Relaxed surfaces of Fe7Ni2 (P-3m1)

Miller indices refer to the conventional cell with roughly a = 4.0 Å, c = 7.4 Å. A slab's termination, or an adsorbate's site, needn't be the most stable one. Unless it was free, the lattice is the bulk crystal's, which may come from another functional.

A (0001) slab (14 Fe and 4 Ni atoms, net moment 43.5 μB), relaxed in r2SCAN with the first 6 atoms held:
18
Lattice="4.0346 0 0 -2.0173 3.4941 0 0 0 28.1365" pbc="T T F"
Fe 0 0 12.013
Fe 0 2.329 12.836
Fe 2.017 1.165 13.657
Fe 0 0 14.479
Ni 0 2.329 15.316
Fe 2.017 1.165 16.133
Fe 0 0 7.192
Ni 0 2.329 7.983
Fe 2.017 1.165 8.568
Fe 0 0 9.512
Fe 0 2.329 10.361
Ni 2.017 1.165 11.153
Fe 0 0 16.946
Fe 0 2.329 17.773
Ni 2.017 1.165 18.567
Fe 0 0 19.527
Fe 0 2.329 20.161
Fe 2.017 1.165 20.939

A (10-16) slab (63 Fe and 18 Ni atoms, net moment 196.4 μB), relaxed in r2SCAN:
81
Lattice="4.0346 0 0 0 22.2354 0 0 0 23.477" pbc="T T F"
Fe 2.017 0.114 7.121
Fe 2.017 2.568 7.139
Fe 2.017 9.943 7.128
Fe 2.017 12.421 7.131
Fe 2.017 19.797 7.138
Fe 2.017 5.087 7.16
Fe 2.017 14.942 7.207
Ni 2.017 7.513 7.297
Ni 2.017 17.384 7.289
Fe 0 6.544 8.145
Fe 0 1.614 8.187
Ni 0 4.104 8.193
Fe 0 9.038 8.218
Fe 0 11.476 8.169
Ni 0 13.951 8.21
Fe 0 16.43 8.19
Fe 0 18.904 8.236
Fe 0 21.37 8.187
Ni 2.017 0.804 9.413
Fe 2.017 3.285 9.365
Fe 2.017 5.757 9.403
Fe 2.017 8.248 9.445
Ni 2.017 10.699 9.408
Fe 2.017 13.164 9.388
Fe 2.017 15.646 9.436
Fe 2.017 20.574 9.395
Fe 2.017 18.123 9.457
Fe 0 2.455 10.546
Fe 0 4.924 10.541
Ni 0 7.387 10.571
Fe 0 9.88 10.584
Fe 0 12.345 10.569
Fe 0 14.809 10.557
Fe 0 17.286 10.584
Ni 0 19.766 10.595
Fe 0 22.224 10.563
Fe 2.017 1.642 11.704
Ni 2.017 4.117 11.702
Fe 2.017 11.528 11.718
Fe 2.017 14 11.71
Fe 2.017 21.41 11.738
Fe 2.017 6.585 11.767
Fe 2.017 9.057 11.759
Ni 2.017 16.467 11.775
Fe 2.017 18.942 11.773
Ni 0 0.819 12.882
Fe 0 3.299 12.893
Fe 0 5.776 12.92
Fe 0 8.239 12.908
Fe 0 10.705 12.893
Ni 0 13.198 12.906
Fe 0 15.661 12.936
Fe 0 18.13 12.931
Fe 0 20.596 12.914
Fe 2.017 2.461 14.02
Fe 2.017 4.939 14.041
Fe 2.017 12.337 14.032
Fe 2.017 0.01 14.082
Fe 2.017 7.421 14.089
Ni 2.017 9.886 14.069
Fe 2.017 14.827 14.074
Fe 2.017 17.3 14.112
Ni 2.017 19.781 14.064
Fe 0 1.68 15.241
Fe 0 4.154 15.287
Ni 0 6.633 15.267
Fe 0 9.108 15.308
Fe 0 11.546 15.258
Fe 0 14.04 15.332
Ni 0 16.481 15.284
Fe 0 18.971 15.29
Fe 0 21.45 15.29
Ni 2.017 3.201 16.188
Ni 2.017 13.072 16.179
Fe 2.017 0.788 16.339
Fe 2.017 5.643 16.27
Fe 2.017 8.164 16.346
Fe 2.017 10.642 16.349
Fe 2.017 15.498 16.317
Fe 2.017 18.016 16.338
Fe 2.017 20.47 16.356

A (12-33) slab (63 Fe and 18 Ni atoms, net moment 196.7 μB), relaxed in r2SCAN:
81
Lattice="8.4367 0 0 0.9647 10.6309 0 0 0 23.468" pbc="T T F"
Fe 3.955 1.077 7.131
Fe 7.761 2.252 7.135
Fe 3.133 3.457 7.137
Fe 6.358 6.932 7.129
Fe 5.562 9.303 7.147
Fe 1.007 10.52 7.131
Fe 1.753 8.127 7.159
Ni 7.048 4.587 7.284
Ni 2.47 5.781 7.298
Fe 8.682 6.128 8.127
Fe 4.124 7.318 8.136
Fe 6.265 0.202 8.185
Fe 1.706 1.397 8.181
Fe 5.55 2.578 8.218
Fe 0.968 3.739 8.231
Fe 4.845 4.934 8.177
Ni 7.962 8.462 8.201
Ni 3.373 9.654 8.234
Fe 4.114 0.395 9.394
Ni 7.981 1.566 9.416
Ni 3.379 2.753 9.418
Fe 2.652 5.099 9.446
Fe 6.509 6.295 9.405
Fe 1.937 7.482 9.4
Fe 5.795 8.656 9.398
Fe 1.219 9.836 9.38
Fe 7.251 3.912 9.451
Fe 1.936 0.594 10.566
Fe 5.798 1.769 10.572
Fe 1.214 2.944 10.581
Fe 5.066 4.134 10.568
Ni 0.493 5.338 10.556
Ni 4.328 6.512 10.552
Fe 8.198 7.686 10.554
Fe 3.614 8.869 10.566
Fe 7.471 10.046 10.566
Fe 8.197 0.778 11.744
Fe 3.608 1.959 11.734
Fe 7.48 3.144 11.749
Fe 2.894 4.331 11.734
Fe 6.745 5.518 11.719
Fe 2.18 6.703 11.734
Fe 6.028 7.884 11.724
Ni 1.455 9.056 11.725
Ni 5.298 10.237 11.743
Fe 6.027 0.976 12.914
Ni 1.46 2.15 12.916
Ni 5.296 3.324 12.912
Fe 0.722 4.528 12.9
Fe 4.574 5.718 12.887
Fe 8.427 6.893 12.896
Fe 3.852 8.068 12.902
Fe 7.719 9.247 12.902
Fe 3.139 10.424 12.902
Fe 3.136 3.563 14.022
Fe 6.974 4.75 14.017
Fe 8.43 0.006 14.07
Fe 3.852 1.18 14.068
Fe 7.716 2.367 14.063
Ni 2.41 5.909 14.05
Ni 6.244 7.096 14.052
Fe 1.674 8.267 14.074
Fe 5.534 9.457 14.088
Fe 4.821 4.923 15.237
Ni 3.38 9.639 15.234
Ni 6.263 0.2 15.267
Fe 1.664 1.344 15.332
Fe 5.543 2.534 15.341
Fe 0.943 3.728 15.291
Fe 8.675 6.084 15.25
Fe 4.082 7.265 15.287
Fe 7.96 8.46 15.283
Ni 3.318 2.881 16.17
Ni 7.177 4.075 16.184
Fe 4.036 0.535 16.309
Fe 7.867 1.73 16.339
Fe 2.655 5.205 16.331
Fe 6.464 6.41 16.333
Fe 1.834 7.585 16.338
Fe 5.746 8.773 16.338
Fe 1.191 9.99 16.321
